Relaxed crystal structures

Ag2CdSiSe3S (Pc), relaxed in r2SCAN+rVV10:
{"group": "Pn", "cell": {"a": 8.186, "b": 7.058, "c": 6.757, "beta": 90.24}, "sites": [["Ag", "2a", 0.625, 0.8728, 0], ["Ag", "2a", 0.8434, 0.3029, 0.0276], ["Cd", "2a", 0.3491, 0.3137, 0.0104], ["Si", "2a", 0.1063, 0.8151, 0.0153], ["Se", "2a", 0.5972, 0.8849, 0.3898], ["Se", "2a", 0.379, 0.3375, 0.4002], ["Se", "2a", 0.8431, 0.3218, 0.41], ["S", "2a", 0.1003, 0.8097, 0.3305]]}
